Relaxed crystal structures

NaPbOCl (P4/nmm), relaxed in r2SCAN+rVV10:
{"group": "P4/nmm", "origin": 2, "cell": {"a": 3.906, "c": 13.527}, "sites": [["Na", "2c", 0.25, 0.25, 0.4021], ["Pb", "2c", 0.25, 0.25, 0.9098], ["O", "2a", 0.75, 0.25, 0], ["Cl", "2c", 0.25, 0.25, 0.6066]]}

NaCdO(OH) (Cmcm), relaxed in r2SCAN+rVV10:
{"group": "Cmcm", "cell": {"a": 3.286, "b": 20.679, "c": 3.283}, "sites": [["Na", "4c", 0, 0.0827, 0.25], ["O", "4c", 0, 0.1934, 0.25], ["Cd", "4c", 0, 0.3072, 0.25], ["O", "4c", 0, 0.4308, 0.25], ["H", "4c", 0, 0.4775, 0.25]]}

NaGeH(OH) (R-3m), relaxed in r2SCAN+rVV10:
{"group": "R-3m", "cell": {"a": 3.981, "c": 29.934}, "sites": [["Ge", "6c", 0, 0, 0.3459], ["H", "6c", 0, 0, 0.3973], ["Na", "6c", 0, 0, 0.1989], ["O", "6c", 0, 0, 0.1233], ["H", "6c", 0, 0, 0.0912]]}

NaGe2H2(OH) (P-3m1), relaxed in r2SCAN+rVV10:
{"group": "P-3m1", "cell": {"a": 3.997, "c": 14.73}, "sites": [["H", "2d", "1/3", "2/3", 0.0335], ["Ge", "2d", "1/3", "2/3", 0.1374], ["Ge", "2c", 0, 0, 0.1875], ["H", "2c", 0, 0, 0.292], ["Na", "2d", "1/3", "2/3", 0.4344], ["O", "2d", "1/3", "2/3", 0.5879], ["H", "2d", "1/3", "2/3", 0.6531]]}

NaGe2H2(OH) (R-3m), relaxed in r2SCAN+rVV10:
{"group": "R-3m", "cell": {"a": 3.992, "c": 44.72}, "sites": [["H", "6c", 0, 0, 0.3206], ["Ge", "6c", 0, 0, 0.2863], ["Ge", "6c", 0, 0, 0.3969], ["H", "6c", 0, 0, 0.4313], ["Na", "6c", 0, 0, 0.1883], ["O", "6c", 0, 0, 0.1377], ["H", "6c", 0, 0, 0.1162]]}

NaGe2HO (P-3m1), relaxed in r2SCAN+rVV10:
{"group": "P-3m1", "cell": {"a": 4.017, "c": 12.079}, "sites": [["H", "2d", "1/3", "2/3", 0.0473], ["Ge", "2d", "1/3", "2/3", 0.1741], ["Na", "2d", "1/3", "2/3", 0.4236], ["O", "2d", "1/3", "2/3", 0.6122], ["Ge", "2d", "1/3", "2/3", 0.7595]]}
